Relaxed structures from a DFT study of interstitial Ir in Al2O3 (R-3c)

They can include metastable forms and reference structures, such as a clean host or a free molecule. Learned potentials proposed many of the starting structures, and made any amorphous part.

A periodic cell (Al76IrO114, charge -2, net moment 1 μB), relaxed in HSE06:
191
Lattice="4.7596 10.9917 -4.3321 7.1393 -9.6178 -4.3321 -11.8989 -1.374 -4.3321" pbc="T T T"
Al 0.02 0.003 -11.098
Al -2.34 1.424 -10.655
Al -0.001 -2.751 -10.594
Al 2.398 1.367 -10.604
O -3.191 0.056 -9.96
O -0.912 -4.129 -9.76
O -3.065 -2.894 -9.822
O 1.65 -2.843 -9.753
O -0.687 -1.248 -9.778
O 1.476 0.001 -9.761
O 6.223 0.005 -9.754
O -0.697 1.27 -9.787
O 4.043 1.261 -9.757
O 1.663 2.839 -9.753
O -3.091 2.897 -9.769
O -3.13 -5.383 -9.731
O 4.025 -1.263 -9.733
O -0.924 4.063 -9.745
O -3.11 5.389 -9.746
Al -2.336 -1.2 -8.993
Al -4.771 -5.497 -8.884
Al -0.017 -5.49 -8.898
Al 2.388 -1.373 -8.906
Al 7.142 -1.367 -8.9
Al 0.007 2.722 -8.905
Al 4.777 2.745 -8.903
Al -4.719 2.863 -8.933
Al -2.374 6.851 -8.863
Al -4.751 -8.265 -8.441
Al -2.385 -4.086 -8.41
Al 2.369 -4.119 -8.416
Al 0.032 -0.002 -8.444
Al 4.77 0.008 -8.416
Al 9.52 0.017 -8.419
Al -2.362 4.118 -8.415
Al 2.381 4.095 -8.427
Al -4.743 8.245 -8.439
Al -5.139 0.433 -8.153
Ir -4.369 -1.677 -8.05
O 10.307 1.507 -7.653
O -3.81 -9.627 -7.599
O -1.628 -8.363 -7.591
O -6.402 -8.337 -7.6
O -4.021 -6.818 -7.566
O -6.226 -5.511 -7.593
O -1.458 -5.495 -7.579
O 3.292 -5.491 -7.578
O 0.738 -4.233 -7.567
O 5.47 -4.235 -7.567
O -1.567 -2.696 -7.573
O -6.545 -2.6 -7.555
O 3.097 -2.643 -7.583
O 7.861 -2.644 -7.582
O 0.93 -1.379 -7.593
O 5.668 -1.407 -7.62
O 10.456 -1.363 -7.591
O -1.592 -0.071 -7.621
O 3.094 -0.122 -7.618
O 7.865 -0.12 -7.604
O 0.727 1.487 -7.606
O 5.501 1.511 -7.591
O -4.001 1.667 -7.576
O -1.456 2.737 -7.578
O -6.22 2.785 -7.565
O 3.296 2.751 -7.61
O 8.072 2.776 -7.634
O 0.724 3.992 -7.577
O 5.488 4.019 -7.587
O -4.033 4.084 -7.592
O -6.413 5.618 -7.584
O 3.118 5.572 -7.553
O -3.841 6.875 -7.573
O -6.391 8.133 -7.595
O -4.009 9.726 -7.59
O 0.711 -6.729 -7.547
O -4.008 -4.356 -7.507
O -1.663 5.565 -7.533
O 0.942 6.802 -7.479
O -1.653 8.043 -7.444
Al 2.353 1.371 -6.79
Al -7.154 -6.855 -6.746
Al -2.348 -6.882 -6.742
Al 2.384 -6.877 -6.747
Al 0.008 -2.749 -6.72
Al 4.738 -2.743 -6.734
Al 9.521 -2.744 -6.743
Al -2.378 1.343 -6.741
Al -7.253 1.411 -6.747
Al 7.187 1.391 -6.69
Al -0.012 5.446 -6.698
Al -4.768 5.53 -6.734
Al 4.773 5.487 -6.734
Al -2.366 9.609 -6.727
O -5.438 -0.305 -6.532
Al -2.482 -1.484 -6.371
Al 2.407 -9.609 -6.325
Al -4.734 -5.631 -6.25
Al 0.011 -5.498 -6.253
Al 4.756 -5.489 -6.252
Al -4.698 -3.013 -6.318
Al 2.356 -1.366 -6.268
Al 7.129 -1.384 -6.291
Al -0.025 2.734 -6.254
Al 7.142 6.901 -6.267
Al -6.976 -1.395 -6.183
Al 4.749 2.725 -6.243
Al -9.577 2.767 -6.247
Al -4.765 2.812 -6.225
Al 2.386 6.847 -6.206
Al -2.384 6.853 -6.207
O 6.28 0.084 -5.584
O 3.701 1.34 -5.581
O 1.584 0.103 -5.452
O 6.464 2.733 -5.452
O 4.046 -9.733 -5.412
O 1.652 -8.131 -5.436
O 6.41 -8.127 -5.435
O -0.91 -6.881 -5.421
O 3.842 -6.853 -5.421
O -3.085 -5.659 -5.383
O 1.66 -5.604 -5.407
O 6.407 -5.607 -5.409
O -0.704 -4.048 -5.375
O 4.022 -4.005 -5.412
O -8.053 -2.752 -5.395
O 1.453 -2.747 -5.413
O 6.205 -2.746 -5.404
O -10.24 -1.477 -5.423
O -0.763 -1.518 -5.422
O 3.997 -1.491 -5.439
O -7.839 0.111 -5.441
O -3.092 0.095 -5.425
O -10.453 1.366 -5.41
O -0.94 1.37 -5.419
O 1.607 2.648 -5.42
O -7.924 2.655 -5.416
O -3.108 2.65 -5.405
O -0.74 4.221 -5.4
O 4.028 4.219 -5.399
O -5.501 4.285 -5.41
O -3.31 5.496 -5.392
O 1.455 5.473 -5.385
O 6.212 5.534 -5.423
O -0.725 6.733 -5.381
O 4.036 6.745 -5.394
O 1.665 8.338 -5.388
O 6.413 8.367 -5.418
O 3.854 9.616 -5.424
O -5.493 -4.259 -5.335
O -5.703 1.584 -5.28
O -3.246 -2.854 -5.228
O -5.551 -1.873 -5.057
Al -4.845 -0.078 -4.837
Al 4.752 -8.244 -4.601
Al 2.376 -4.118 -4.571
Al -9.493 0 -4.591
Al -0.044 -0.026 -4.599
Al 4.658 0.052 -4.621
Al -2.39 4.109 -4.555
Al 2.355 4.111 -4.557
Al 4.769 8.253 -4.573
Al -2.323 -4.193 -4.508
Al 2.379 -6.866 -4.106
Al -0.009 -2.748 -4.086
Al 4.751 -2.721 -4.084
Al -2.421 1.349 -4.093
Al -7.102 1.396 -4.079
Al 2.336 1.383 -4.123
Al -0.02 5.502 -4.07
Al 4.742 5.502 -4.082
Al -4.708 -2.779 -3.797
O 5.009 1.64 -3.747
O 3.102 -5.375 -3.251
O 3.097 -2.858 -3.25
O 0.721 -1.266 -3.251
O -6.207 -0.026 -3.286
O -1.458 -0.01 -3.252
O 3.219 0.014 -3.301
O 0.698 1.265 -3.263
O 0.923 -4.119 -3.242
O -1.622 -2.899 -3.19
O -3.978 -1.276 -3.165
O -4.018 1.272 -3.224
O -1.667 2.856 -3.248
O 2.974 2.91 -3.228
O 0.868 4.145 -3.227
O 3.09 5.398 -3.249
Al -2.343 -1.383 -2.385
Al 2.4 -1.34 -2.423
Al -0.022 2.743 -2.417
Al 0.009 0.004 -1.947

A periodic cell (Al76IrO114, charge -1), relaxed in HSE06:
191
Lattice="4.7596 10.9917 -4.3321 7.1393 -9.6178 -4.3321 -11.8989 -1.374 -4.3321" pbc="T T T"
Al -0.014 -0.016 -11.067
Al -0.017 -2.753 -10.577
Al -2.377 1.383 -10.606
Al 2.379 1.357 -10.593
O -2.9 -2.941 -9.886
O -3.098 -5.426 -9.755
O -0.852 -4.179 -9.757
O 4.03 -1.261 -9.754
O -3.345 0.031 -9.818
O -0.721 1.27 -9.778
O -3.102 2.889 -9.774
O -3.098 5.4 -9.762
O 1.658 -2.862 -9.747
O -0.738 -1.263 -9.743
O 1.466 -0.014 -9.747
O 6.221 -0.002 -9.72
O 4.017 1.256 -9.749
O 1.654 2.836 -9.743
O -0.92 4.103 -9.741
Al -4.741 -5.537 -8.908
Al 0.04 -5.519 -8.913
Al 2.398 -1.385 -8.907
Al 0.001 2.724 -8.9
Al 4.753 2.748 -8.929
Al -4.747 2.855 -8.913
Al -2.374 6.878 -8.898
Al 7.131 -1.398 -8.805
Al -2.458 -1.331 -8.804
Al -4.873 0.203 -8.669
Al -2.321 -4.157 -8.488
Al -4.761 -8.278 -8.423
Al 2.411 -4.123 -8.433
O -4.259 -2.108 -8.404
Al 0.041 -0.016 -8.447
Al 4.759 -0.002 -8.427
Al 9.522 -0.007 -8.412
Al -2.365 4.129 -8.422
Al 2.366 4.094 -8.42
Al -4.76 8.243 -8.418
O -3.836 -9.644 -7.585
O -6.416 -8.355 -7.592
O -1.661 -8.364 -7.582
O -4.033 -6.833 -7.566
O 0.737 -6.761 -7.58
O -6.212 -5.503 -7.588
O -1.434 -5.519 -7.581
O 3.313 -5.491 -7.578
O -3.956 -4.421 -7.567
O 0.771 -4.262 -7.581
O 5.496 -4.234 -7.567
O -6.56 -2.673 -7.553
O -1.584 -2.703 -7.568
O 7.878 -2.671 -7.606
O 3.133 -2.639 -7.585
O 0.959 -1.396 -7.584
O 5.666 -1.361 -7.592
O 10.476 -1.385 -7.62
O -6.495 -0.064 -7.628
O -1.513 -0.071 -7.597
O 3.112 -0.107 -7.58
O 0.747 1.488 -7.591
O 5.466 1.538 -7.645
O 10.245 1.491 -7.589
O -4.021 1.644 -7.644
O -1.452 2.745 -7.586
O -6.227 2.779 -7.578
O 3.29 2.752 -7.583
O 8.056 2.77 -7.617
O 0.723 4.001 -7.576
O 5.467 4.043 -7.604
O -4.024 4.08 -7.602
O -6.402 5.613 -7.585
O -1.64 5.603 -7.588
O 3.109 5.582 -7.57
O -3.833 6.878 -7.58
O -6.405 8.133 -7.577
O -4.021 9.727 -7.584
O 7.881 -0.119 -7.548
O 0.921 6.848 -7.537
O -1.641 8.095 -7.549
Al -4.877 -3.026 -6.952
Ir -4.118 -0.871 -6.867
Al 7.116 1.39 -6.866
Al 0.1 -2.797 -6.75
Al 9.517 -2.764 -6.809
Al 4.807 -2.714 -6.753
Al -2.365 1.327 -6.784
Al -7.143 -6.866 -6.745
Al -2.371 -6.888 -6.739
Al 2.386 -6.86 -6.732
Al -7.151 1.397 -6.733
Al 2.373 1.375 -6.738
Al -4.76 5.521 -6.741
Al 0 5.49 -6.721
Al 4.755 5.508 -6.733
Al -2.368 9.608 -6.736
Al -0.001 -5.513 -6.263
Al 4.763 -5.485 -6.264
Al 2.397 -1.369 -6.266
Al -9.525 2.734 -6.261
Al -0.013 2.741 -6.261
Al -4.741 2.761 -6.269
Al 4.727 2.779 -6.292
Al -2.361 6.873 -6.251
Al 7.142 6.893 -6.263
Al 2.379 -9.619 -6.208
Al -4.729 -5.579 -6.24
Al -2.193 -1.669 -6.158
Al -7.15 -1.372 -6.221
Al 2.361 6.879 -6.22
Al 7.224 -1.239 -5.932
O 6.22 0.299 -5.586
O -5.476 -4.032 -5.456
O 6.386 2.786 -5.493
O 4.031 -9.725 -5.396
O 1.656 -8.112 -5.403
O 6.404 -8.135 -5.419
O -0.921 -6.884 -5.427
O 3.842 -6.852 -5.418
O -3.095 -5.658 -5.39
O 1.655 -5.604 -5.421
O 6.41 -5.617 -5.417
O -0.699 -4.029 -5.397
O 4.041 -4.004 -5.412
O -8.089 -2.755 -5.406
O 1.491 -2.761 -5.423
O 6.241 -2.723 -5.378
O -10.256 -1.484 -5.412
O -0.637 -1.515 -5.375
O 4.026 -1.481 -5.42
O -7.889 0.128 -5.412
O 1.646 0.111 -5.418
O -10.45 1.358 -5.419
O -5.699 1.4 -5.4
O -0.932 1.368 -5.408
O 3.796 1.409 -5.429
O -7.874 2.632 -5.414
O 1.63 2.639 -5.411
O -3.102 2.661 -5.418
O -5.458 4.234 -5.417
O -0.729 4.228 -5.413
O 4.023 4.244 -5.42
O -3.288 5.506 -5.412
O 1.461 5.479 -5.412
O 6.21 5.54 -5.423
O -0.73 6.744 -5.396
O 4.026 6.755 -5.409
O 1.645 8.363 -5.387
O 6.402 8.361 -5.417
O 3.837 9.628 -5.411
O -3.173 0.186 -5.339
O -3.209 -2.851 -5.245
O -5.686 -1.455 -5.142
Al 4.754 -8.234 -4.581
Al 2.382 -4.13 -4.576
Al -9.525 -0.007 -4.572
Al 0.006 0.017 -4.559
Al 4.7 0.031 -4.574
Al -2.373 4.126 -4.577
Al 2.376 4.119 -4.575
Al 4.761 8.248 -4.569
Al -2.344 -4.2 -4.5
Al -4.829 0.034 -4.46
Al 2.365 -6.853 -4.099
Al 0.018 -2.756 -4.062
Al 4.714 -2.77 -4.112
Al -4.732 -2.745 -4.107
Al -7.161 1.381 -4.086
Al -2.399 1.395 -4.093
Al 2.362 1.392 -4.092
Al 0.004 5.495 -4.085
Al 4.752 5.51 -4.089
O 3.106 -5.376 -3.256
O 3.082 -2.864 -3.253
O -1.467 -0.003 -3.255
O 3.11 5.371 -3.263
O 0.926 -4.124 -3.248
O -1.615 -2.876 -3.191
O -4.035 -1.25 -3.208
O 0.733 -1.258 -3.237
O 3.262 0.019 -3.249
O -6.24 0.058 -3.166
O -4.035 1.28 -3.208
O 0.717 1.264 -3.248
O -1.651 2.863 -3.247
O 3.093 2.871 -3.248
O 0.916 4.11 -3.249
Al -2.383 -1.379 -2.391
Al 2.377 -1.364 -2.4
Al -0.006 2.748 -2.406
Al -0.005 -0.004 -1.922

A periodic cell (Al76IrO114, net moment 1 μB), relaxed in HSE06:
191
Lattice="4.7596 10.9917 -4.3321 7.1393 -9.6178 -4.3321 -11.8989 -1.374 -4.3321" pbc="T T T"
Al -0.004 0.001 -11.07
Al 4.806 0.009 -10.886
Al 0.001 -2.744 -10.588
Al -2.376 1.365 -10.587
Al 2.368 1.372 -10.599
O 1.653 2.85 -9.755
O -0.921 4.102 -9.753
O -3.13 5.298 -9.76
O -3.118 -5.373 -9.742
O -0.928 -4.098 -9.743
O -3.109 -2.856 -9.739
O 1.654 -2.857 -9.747
O -0.732 -1.261 -9.746
O 4.034 -1.254 -9.689
O -3.3 -0.001 -9.745
O 1.453 -0.001 -9.748
O -0.727 1.258 -9.749
O 4.019 1.266 -9.733
O -3.106 2.83 -9.742
O 6.236 0.086 -9.624
Al -2.372 6.726 -8.964
Al -4.771 -5.483 -8.901
Al 0.008 -5.451 -8.906
Al -2.379 -1.377 -8.897
Al 2.373 -1.374 -8.902
Al 7.138 -1.382 -8.898
Al 0.006 2.739 -8.911
Al -4.759 2.754 -8.912
Al 4.763 2.755 -8.905
Al -4.769 -8.232 -8.424
Al -2.389 -4.118 -8.417
Al 2.391 -4.121 -8.421
Al -4.741 0.014 -8.436
Al -0.007 -0.004 -8.428
Al 9.507 0.011 -8.414
Al -2.374 4.075 -8.42
Al 2.377 4.111 -8.431
Al -4.831 8.147 -8.425
Al 4.762 0.003 -8.345
O -6.436 0.01 -7.669
O -3.851 -9.611 -7.587
O -6.413 -8.356 -7.581
O -1.65 -8.365 -7.588
O -4.03 -6.755 -7.58
O 0.73 -6.748 -7.591
O -6.231 -5.489 -7.576
O -1.458 -5.489 -7.579
O 3.304 -5.496 -7.577
O -4.042 -4.23 -7.587
O 0.733 -4.228 -7.588
O 5.487 -4.246 -7.56
O -6.441 -2.567 -7.628
O -1.65 -2.638 -7.583
O 3.103 -2.637 -7.58
O 7.872 -2.635 -7.559
O -3.837 -1.376 -7.59
O 0.918 -1.377 -7.587
O 5.682 -1.379 -7.554
O 10.426 -1.373 -7.583
O -1.65 -0.117 -7.581
O 3.098 -0.109 -7.57
O 7.875 -0.114 -7.564
O -4.03 1.487 -7.572
O 0.726 1.483 -7.594
O 5.48 1.5 -7.554
O 10.247 1.489 -7.572
O -1.454 2.729 -7.58
O 3.3 2.749 -7.593
O 8.064 2.748 -7.584
O -6.201 2.795 -7.595
O -4.02 4.005 -7.576
O 0.727 3.999 -7.586
O 5.489 4.007 -7.59
O -6.416 5.607 -7.568
O -1.642 5.59 -7.592
O 3.122 5.587 -7.592
O 0.965 6.821 -7.564
O -6.444 8.12 -7.577
O -4.106 9.688 -7.572
O -3.808 6.852 -7.542
O -1.353 8.114 -7.137
Al 2.368 1.382 -6.761
Al -7.164 1.521 -6.763
Al -7.149 -6.883 -6.745
Al -2.369 -6.875 -6.744
Al 2.38 -6.863 -6.741
Al -4.781 -2.75 -6.724
Al -0.005 -2.752 -6.742
Al 4.752 -2.763 -6.736
Al 9.521 -2.742 -6.73
Al -2.372 1.36 -6.732
Al 7.149 1.382 -6.745
Al -4.751 5.492 -6.727
Al 0.004 5.476 -6.719
Al 4.755 5.486 -6.748
Al -7.317 -1.079 -6.6
Al -4.737 -5.522 -6.264
Al 0.004 -5.503 -6.266
Al 2.353 -1.376 -6.268
Al 7.152 -1.383 -6.256
Al -0.004 2.743 -6.265
Al -9.538 2.769 -6.257
Al -4.738 2.757 -6.253
Al 4.765 2.76 -6.263
Al 2.373 6.858 -6.257
Al 7.108 6.858 -6.27
Al 2.417 -9.607 -6.229
Al 4.755 -5.495 -6.25
Al -2.386 -1.397 -6.246
Al -2.351 6.865 -6.213
O -8.335 -3.105 -5.465
O -8.003 0.371 -5.541
O 4.046 -9.718 -5.392
O 1.656 -8.125 -5.416
O 6.407 -8.125 -5.414
O -0.914 -6.881 -5.428
O 3.838 -6.869 -5.413
O -3.09 -5.636 -5.42
O 1.653 -5.611 -5.428
O 6.398 -5.598 -5.403
O -5.439 -4.067 -5.418
O -0.711 -4.024 -5.42
O 4.025 -4.009 -5.417
O -3.228 -2.806 -5.402
O 1.449 -2.749 -5.425
O 6.205 -2.738 -5.406
O -10.262 -1.497 -5.435
O -5.175 -1.465 -5.41
O -0.73 -1.494 -5.419
O 4.01 -1.495 -5.445
O -3.062 0.129 -5.408
O 1.627 0.121 -5.439
O 6.42 0.122 -5.437
O -10.471 1.397 -5.415
O -5.683 1.388 -5.419
O -0.909 1.377 -5.414
O 3.824 1.378 -5.449
O -3.097 2.638 -5.41
O 1.646 2.645 -5.433
O 6.423 2.647 -5.427
O -7.864 2.742 -5.439
O -5.473 4.243 -5.413
O -0.728 4.214 -5.415
O 4.034 4.232 -5.423
O -3.289 5.492 -5.396
O 1.463 5.482 -5.413
O 6.208 5.488 -5.425
O 4.003 6.735 -5.411
O 6.266 8.286 -5.441
O 1.644 8.35 -5.408
O 3.82 9.627 -5.41
O -0.713 6.691 -5.324
Al 4.76 -0.015 -4.726
Al 4.764 -8.235 -4.565
Al -2.346 -4.161 -4.576
Al 2.372 -4.128 -4.585
Ir -7.017 -1.868 -4.594
Al -9.551 0.006 -4.593
Al -0.008 -0.009 -4.581
Al -4.687 0.051 -4.55
Al -2.371 4.121 -4.563
Al 2.383 4.135 -4.581
Al 4.692 8.224 -4.572
Al 2.381 -6.871 -4.097
Al -0.01 -2.762 -4.101
Al 4.745 -2.739 -4.086
Al -7.15 1.411 -4.123
Al -2.348 1.387 -4.087
Al 2.333 1.412 -4.139
Al 0.002 5.492 -4.067
Al 4.755 5.517 -4.103
Al -4.668 -2.776 -4.017
O 3.101 -5.396 -3.257
O 0.909 -4.143 -3.27
O 3.071 -2.88 -3.288
O 0.7 -1.265 -3.269
O 3.209 0.001 -3.341
O 0.719 1.274 -3.254
O 3.09 2.902 -3.3
O 3.103 5.4 -3.255
O -1.639 -2.873 -3.232
O -3.987 -1.237 -3.2
O -6.193 0.037 -3.236
O -1.45 0.005 -3.243
O -4.004 1.28 -3.244
O -1.646 2.865 -3.242
O 0.914 4.128 -3.241
Al -2.355 -1.378 -2.39
Al 2.308 -1.412 -2.433
Al -0.004 2.757 -2.399
Al -0.013 0.011 -1.928

A periodic cell (Al76IrO114, charge +1), relaxed in HSE06:
191
Lattice="4.7596 10.9917 -4.3321 7.1393 -9.6178 -4.3321 -11.8989 -1.374 -4.3321" pbc="T T T"
Al 0.006 0.005 -11.074
Al 4.832 -0.079 -10.777
Al 0.004 -2.738 -10.588
Al -2.369 1.371 -10.586
Al 2.381 1.389 -10.606
O 1.483 -0.003 -9.773
O -0.714 1.262 -9.756
O 1.657 2.856 -9.763
O -3.124 -5.361 -9.734
O -0.929 -4.084 -9.742
O 1.66 -2.857 -9.749
O -3.11 -2.847 -9.728
O -0.722 -1.253 -9.746
O 4.045 -1.291 -9.655
O -3.297 0.004 -9.743
O 4.03 1.242 -9.745
O -3.103 2.841 -9.743
O -0.92 4.114 -9.743
O -3.122 5.33 -9.739
O 6.254 0.055 -9.635
Al -4.776 -5.485 -8.89
Al 0.003 -5.434 -8.908
Al -2.375 -1.37 -8.896
Al 2.367 -1.38 -8.89
Al 7.163 -1.397 -8.872
Al 0.011 2.744 -8.91
Al -4.759 2.762 -8.917
Al 4.761 2.751 -8.914
Al -2.371 6.745 -8.877
Al -4.772 -8.224 -8.421
Al -2.398 -4.113 -8.412
Al 2.389 -4.126 -8.412
Al -4.742 0.023 -8.44
Al -0.008 0 -8.43
Al 9.52 0.01 -8.412
Al -2.374 4.074 -8.413
Al 2.381 4.12 -8.431
Al -4.821 8.138 -8.435
Al 4.763 -0.005 -8.286
O -6.439 0.016 -7.678
O -3.821 -9.621 -7.6
O -6.41 -8.353 -7.575
O -1.649 -8.376 -7.606
O 0.721 -6.754 -7.598
O -4.038 -6.748 -7.575
O -6.23 -5.473 -7.554
O -1.464 -5.484 -7.578
O 3.297 -5.504 -7.57
O -4.053 -4.22 -7.563
O 0.73 -4.228 -7.584
O -1.658 -2.633 -7.575
O 3.099 -2.64 -7.567
O -6.454 -2.546 -7.59
O -3.853 -1.365 -7.572
O 0.917 -1.373 -7.589
O 10.439 -1.364 -7.581
O -1.653 -0.116 -7.584
O 3.096 -0.109 -7.562
O 7.881 -0.114 -7.563
O -4.034 1.492 -7.574
O 0.728 1.48 -7.601
O 5.488 1.498 -7.558
O 10.255 1.492 -7.574
O -1.453 2.724 -7.58
O 3.305 2.747 -7.604
O 8.067 2.748 -7.589
O -6.203 2.808 -7.608
O -4.021 4.007 -7.573
O 0.732 3.996 -7.586
O 5.494 4.006 -7.602
O -6.407 5.62 -7.58
O -1.642 5.559 -7.561
O 3.128 5.595 -7.595
O 0.964 6.822 -7.56
O -6.428 8.127 -7.583
O -4.034 9.639 -7.639
O 5.48 -4.248 -7.549
O 7.875 -2.633 -7.547
O 5.688 -1.382 -7.535
O -3.799 6.854 -7.546
O -1.4 8.019 -7.18
Al 2.365 1.389 -6.761
Al -7.183 1.539 -6.809
Al 4.766 5.492 -6.756
Al -7.143 -6.873 -6.733
Al -2.38 -6.866 -6.747
Al 2.367 -6.869 -6.744
Al 4.749 -2.767 -6.72
Al -4.787 -2.74 -6.724
Al -0.007 -2.749 -6.74
Al 9.527 -2.731 -6.726
Al -2.378 1.361 -6.736
Al 7.158 1.385 -6.743
Al -4.755 5.488 -6.725
Al 0.016 5.466 -6.709
Al -7.302 -1.074 -6.598
Al -0.003 -5.501 -6.265
Al -2.383 -1.395 -6.251
Al 2.352 -1.374 -6.257
Al -0.012 2.739 -6.265
Al -9.547 2.788 -6.27
Al -4.745 2.76 -6.258
Al 4.767 2.768 -6.269
Al 2.383 6.859 -6.258
Al 7.131 6.858 -6.268
Al 2.443 -9.62 -6.226
Al -4.757 -5.496 -6.242
Al 4.744 -5.495 -6.24
Al 7.153 -1.381 -6.239
Al -2.341 6.812 -6.174
O -8.075 0.435 -5.636
O 3.823 1.386 -5.456
O -7.869 2.768 -5.451
O 4.058 -9.725 -5.397
O 1.642 -8.153 -5.444
O 6.412 -8.127 -5.41
O -0.921 -6.882 -5.435
O 3.829 -6.879 -5.412
O -3.104 -5.619 -5.415
O 1.648 -5.618 -5.423
O 6.383 -5.594 -5.395
O -5.491 -4.014 -5.369
O -0.719 -4.017 -5.42
O 4.022 -4.005 -5.402
O -8.153 -2.975 -5.426
O -3.273 -2.777 -5.395
O 1.45 -2.747 -5.417
O 6.202 -2.731 -5.383
O -10.239 -1.497 -5.443
O -5.321 -1.489 -5.407
O -0.732 -1.492 -5.418
O 4.012 -1.488 -5.431
O -3.083 0.114 -5.413
O 1.628 0.124 -5.434
O 6.42 0.126 -5.431
O -10.49 1.421 -5.42
O -5.7 1.385 -5.435
O -0.921 1.37 -5.414
O -3.107 2.627 -5.404
O 1.64 2.646 -5.443
O 6.425 2.653 -5.433
O -5.478 4.245 -5.414
O -0.728 4.209 -5.404
O 4.038 4.247 -5.437
O -3.297 5.475 -5.384
O 1.466 5.488 -5.416
O 6.216 5.5 -5.43
O 4.025 6.757 -5.421
O 1.653 8.35 -5.408
O 6.354 8.325 -5.425
O 3.837 9.624 -5.415
O -0.706 6.689 -5.304
Al 4.757 0.001 -4.724
Al 4.77 -8.236 -4.562
Al -2.355 -4.145 -4.575
Al 2.37 -4.126 -4.579
Al -9.571 0.039 -4.639
Al -0.009 -0.007 -4.581
Al -4.697 0.054 -4.576
Al -2.373 4.105 -4.552
Al 2.381 4.143 -4.597
Al 4.719 8.237 -4.575
Ir -7.082 -1.586 -4.466
Al -7.179 1.448 -4.178
Al 2.387 -6.869 -4.097
Al -0.006 -2.755 -4.099
Al 4.748 -2.728 -4.07
Al -2.357 1.379 -4.087
Al 2.327 1.421 -4.142
Al -0.003 5.49 -4.054
Al 4.753 5.531 -4.113
Al -4.693 -2.795 -4.008
O 3.109 -5.386 -3.253
O 0.922 -4.127 -3.263
O 3.09 -2.859 -3.255
O 0.71 -1.262 -3.262
O -6.243 -0.03 -3.335
O 3.218 0.012 -3.334
O 0.716 1.278 -3.252
O 3.079 2.931 -3.34
O 3.101 5.417 -3.262
O -1.643 -2.868 -3.242
O -4.014 -1.249 -3.209
O -1.457 0 -3.245
O -4.032 1.258 -3.248
O -1.658 2.856 -3.237
O 0.907 4.135 -3.238
Al -2.355 -1.385 -2.395
Al 2.334 -1.393 -2.428
Al -0.014 2.763 -2.399
Al -0.009 0.011 -1.934
